Relaxed structures: I-42d CuGaS2(110) on P42/nmc ZrO2(001)

2 cells of CuGaS2(110) on 6 of ZrO2(001), with [1-10] along [100]; the film is strained by +3.1% and −4.2% in the plane and −0.3% along its normal. The learned potential PET-MAD placed the film on the substrate, for up to three pairs of terminations. DFT then relaxed up to 6 Å on each side of the interface, with the rest of the substrate held and the rest of the film rigid, and the same atoms of each slab alone.

The interface (24 Cu, 24 Ga, 84 O, 48 S and 42 Zr atoms), relaxed in r2SCAN+rVV10:
222
Lattice="7.1917 0 0 0 10.7875 0 0 0 53.76" pbc="T T F"
O 1.779 0.008 6.819
O 5.375 0.008 6.819
O 1.779 3.604 6.819
O 5.375 3.604 6.819
O 1.779 7.199 6.819
O 5.375 7.199 6.819
Zr 1.781 1.804 7.766
Zr 5.377 1.804 7.766
Zr 1.781 5.4 7.766
Zr 5.377 5.4 7.766
Zr 1.781 8.995 7.766
Zr 5.377 8.995 7.766
O 3.58 1.808 8.704
O 7.176 1.808 8.704
O 3.58 5.404 8.704
O 7.176 5.404 8.704
O 3.58 9 8.704
O 7.176 9 8.704
O 1.781 0.009 9.436
O 5.377 0.009 9.436
O 1.781 3.605 9.436
O 5.377 3.605 9.436
O 1.781 7.201 9.436
O 5.377 7.201 9.436
Zr 3.577 0.001 10.406
Zr 7.173 0.001 10.406
Zr 3.577 3.597 10.406
Zr 7.173 3.597 10.406
Zr 3.577 7.193 10.406
Zr 7.173 7.193 10.406
O 3.589 1.799 11.411
O 7.185 1.799 11.411
O 3.589 5.395 11.411
O 7.185 5.395 11.411
O 3.589 8.991 11.411
O 7.185 8.991 11.411
O 1.796 0 12.016
O 5.392 0 12.016
O 1.796 3.596 12.016
O 5.392 3.596 12.016
O 1.796 7.192 12.016
O 5.392 7.192 12.016
Zr 1.798 1.798 13.025
Zr 5.394 1.798 13.025
Zr 1.798 5.394 13.025
Zr 5.394 5.394 13.025
Zr 1.798 8.99 13.025
Zr 5.394 8.99 13.025
O 0 1.798 14.066
O 3.596 1.798 14.066
O 0 5.394 14.066
O 3.596 5.394 14.066
O 0 8.99 14.066
O 3.596 8.99 14.066
O 1.798 0 14.585
O 5.394 0 14.585
O 1.798 3.596 14.585
O 5.394 3.596 14.585
O 1.798 7.192 14.585
O 5.394 7.192 14.585
Zr 0 0 15.626
Zr 3.596 0 15.626
Zr 0 3.596 15.626
Zr 3.596 3.596 15.626
Zr 0 7.192 15.626
Zr 3.596 7.192 15.626
O 0 1.798 16.667
O 3.596 1.798 16.667
O 0 5.394 16.667
O 3.596 5.394 16.667
O 0 8.99 16.667
O 3.596 8.99 16.667
O 1.798 0 17.186
O 5.394 0 17.186
O 1.798 3.596 17.186
O 5.394 3.596 17.186
O 1.798 7.192 17.186
O 5.394 7.192 17.186
Zr 1.798 1.798 18.227
Zr 5.394 1.798 18.227
Zr 1.798 5.394 18.227
Zr 5.394 5.394 18.227
Zr 1.798 8.99 18.227
Zr 5.394 8.99 18.227
O 3.593 1.82 19.247
O 7.188 1.826 19.233
O 0.001 8.962 19.246
O 3.595 8.969 19.239
O -0.001 5.41 19.256
O 3.597 5.409 19.269
O 1.784 0.005 19.785
O 5.382 0.007 19.776
O 1.796 7.179 19.837
O 1.796 3.636 19.867
O 5.392 3.627 19.861
O 5.383 7.178 19.855
Zr 3.588 0.048 20.817
Zr 7.182 0.025 20.826
Zr 0.006 7.194 20.817
Zr 3.592 7.168 20.847
Zr 0.01 3.625 20.869
Zr 3.607 3.622 20.861
O 0.034 1.829 21.764
O 3.52 1.846 21.799
O 3.529 8.982 21.792
O 7.05 8.966 21.806
O 3.515 5.395 21.92
O 7.113 5.437 21.884
O 5.311 0.044 22.364
O 1.698 10.758 22.406
O 1.74 7.218 22.537
O 5.311 3.593 22.594
O 5.25 7.173 22.606
O 1.643 3.638 22.651
Zr 5.388 9.066 23.334
Zr 1.884 9.038 23.434
Zr 1.536 1.75 23.493
Zr 1.645 5.445 23.523
Zr 5.289 5.374 23.524
Zr 5.123 1.76 23.552
O 3.342 1.337 24.306
O 6.97 1.334 24.291
O 3.653 9.385 24.283
O 7.158 9.375 24.352
O 7.067 5.348 24.468
O 3.464 5.154 24.592
S 1.788 7.594 25.886
S 5.284 2.871 26.002
S 1.581 2.898 26.073
S 5.282 7.708 26.099
Ga 3.485 4.107 26.205
Cu 7.003 4.253 26.197
Ga 0.011 8.922 26.182
Cu 3.45 9.089 26.345
Cu 5.281 1.364 27.726
S 7.043 10.66 27.696
Ga 1.638 1.308 27.758
S 3.491 10.739 27.789
Cu 1.731 6.78 28.025
S 3.433 5.324 28.104
S 7.119 5.415 28.076
Ga 5.241 6.643 28.096
S 1.669 2.544 29.72
S 5.283 2.562 29.72
Ga 3.465 9.483 29.731
Cu 7.056 9.531 29.685
Ga 7.082 3.96 29.806
S 1.649 8.119 29.805
S 5.281 8.113 29.821
Cu 3.47 3.902 29.867
Cu 1.673 1.347 31.639
Ga 5.273 1.321 31.64
S 3.487 5.334 31.636
S 7.056 5.339 31.641
Ga 1.677 6.715 31.64
Cu 5.269 6.741 31.639
S 3.46 10.732 31.641
S 7.082 10.728 31.636
S 1.663 2.64 33.507
S 5.285 2.639 33.513
Ga 3.474 4.018 33.511
Cu 7.068 4.044 33.506
S 1.689 8.033 33.513
S 5.259 8.034 33.507
Cu 3.472 9.438 33.506
Ga 7.07 9.412 33.511
Ga 1.677 1.321 35.379
Cu 5.269 1.347 35.378
S 3.46 5.339 35.38
S 7.082 5.334 35.375
Cu 1.673 6.741 35.378
Ga 5.273 6.715 35.379
S 3.487 10.728 35.375
S 7.056 10.732 35.38
S 5.259 2.64 37.246
Cu 3.472 4.044 37.244
Ga 7.07 4.018 37.249
S 1.663 8.034 37.246
Ga 3.474 9.412 37.249
Cu 7.068 9.438 37.244
S 1.689 2.639 37.252
S 5.285 8.033 37.252
Cu 1.673 1.347 39.117
Ga 5.273 1.321 39.117
S 3.487 5.334 39.114
S 7.056 5.339 39.119
Ga 1.677 6.715 39.117
Cu 5.269 6.741 39.117
S 3.46 10.732 39.119
S 7.082 10.728 39.114
S 1.663 2.64 40.985
S 5.285 2.639 40.99
Ga 3.474 4.018 40.988
Cu 7.068 4.044 40.983
S 1.689 8.033 40.99
S 5.259 8.034 40.985
Cu 3.472 9.438 40.983
Ga 7.07 9.412 40.988
S 7.078 5.319 42.843
S 3.482 10.713 42.843
Ga 1.7 1.334 42.853
Cu 5.261 1.341 42.872
S 3.475 5.348 42.871
Cu 1.665 6.735 42.872
Ga 5.296 6.727 42.853
S 7.071 10.741 42.871
S 1.723 2.705 44.682
S 5.169 2.674 44.728
Ga 7.023 3.976 44.722
S 1.573 8.067 44.728
S 5.319 8.099 44.682
Ga 3.427 9.369 44.722
Cu 3.434 4.288 44.915
Cu 7.03 9.682 44.915
Cu 1.616 0.977 46.031
Cu 5.212 6.371 46.031
Ga 5.401 0.866 46.054
Ga 1.805 6.26 46.054
S 7.075 5.26 46.583
S 3.479 10.654 46.583
S 3.524 5.316 46.939
S 7.12 10.71 46.939

The strained slab of I-42d CuGaS2(110) alone (24 Cu, 24 Ga and 48 S atoms), relaxed in r2SCAN+rVV10:
96
Lattice="7.1917 0 0 0 10.7875 0 0 0 34.56" pbc="T T F"
S 5.312 2.627 6.652
S 1.716 8.021 6.652
S 1.663 2.584 6.994
S 5.259 7.978 6.994
Ga 3.591 3.586 7.524
Cu 6.994 3.69 7.543
Ga 7.186 8.981 7.524
Cu 3.398 9.084 7.543
Cu 5.226 1.581 8.668
Cu 1.63 6.975 8.668
S 3.508 0.02 8.903
Ga 1.62 1.3 8.862
S 3.359 5.386 8.866
S 7.104 5.414 8.903
Ga 5.216 6.694 8.862
S 6.955 10.78 8.866
S 1.67 2.634 10.746
S 5.259 2.663 10.718
Cu 3.447 4.05 10.719
Ga 7.079 4.044 10.741
S 5.266 8.028 10.746
S 1.664 8.057 10.718
Ga 3.483 9.438 10.741
Cu 7.043 9.443 10.719
Ga 5.26 1.336 12.607
Cu 1.66 1.361 12.607
S 3.473 5.348 12.603
S 7.043 5.353 12.608
Ga 1.664 6.729 12.607
Cu 5.256 6.755 12.607
S 3.447 10.747 12.608
S 7.069 10.742 12.603
S 1.649 2.655 14.474
S 5.271 2.653 14.48
Ga 3.461 4.032 14.478
Cu 7.054 4.059 14.473
S 1.675 8.047 14.48
S 5.245 8.048 14.474
Ga 7.057 9.426 14.478
Cu 3.458 9.452 14.473
Ga 1.664 1.336 16.346
Cu 5.256 1.361 16.345
S 7.069 5.348 16.342
S 3.447 5.353 16.347
Ga 5.26 6.729 16.346
Cu 1.66 6.755 16.345
S 3.473 10.742 16.342
S 7.043 10.747 16.347
S 1.675 2.653 18.219
S 5.245 2.655 18.213
Ga 7.057 4.032 18.216
Cu 3.458 4.059 18.211
S 1.649 8.048 18.213
S 5.271 8.047 18.219
Ga 3.461 9.426 18.216
Cu 7.054 9.452 18.211
Ga 5.26 1.336 20.084
Cu 1.66 1.361 20.084
S 3.473 5.348 20.081
S 7.043 5.353 20.086
Ga 1.664 6.729 20.084
Cu 5.256 6.755 20.084
S 3.447 10.747 20.086
S 7.069 10.742 20.081
S 1.649 2.655 21.952
S 5.271 2.653 21.957
Ga 3.461 4.032 21.955
Cu 7.054 4.059 21.95
S 1.675 8.047 21.957
S 5.245 8.048 21.952
Ga 7.057 9.426 21.955
Cu 3.458 9.452 21.95
Ga 1.687 1.348 23.82
Cu 5.248 1.355 23.839
S 7.065 5.334 23.811
S 3.461 5.362 23.839
Cu 1.652 6.749 23.839
Ga 5.283 6.742 23.82
S 3.469 10.727 23.811
S 7.057 10.756 23.839
S 1.709 2.72 25.649
S 5.305 8.113 25.649
S 5.156 2.688 25.695
Ga 7.009 3.99 25.689
S 1.56 8.082 25.695
Ga 3.413 9.384 25.689
Cu 3.42 4.302 25.882
Cu 7.016 9.696 25.882
Ga 5.387 0.88 27.021
Cu 1.602 0.991 26.998
Ga 1.792 6.274 27.021
Cu 5.198 6.385 26.998
S 7.061 5.275 27.55
S 3.465 10.668 27.55
S 3.511 5.331 27.906
S 7.106 10.725 27.906
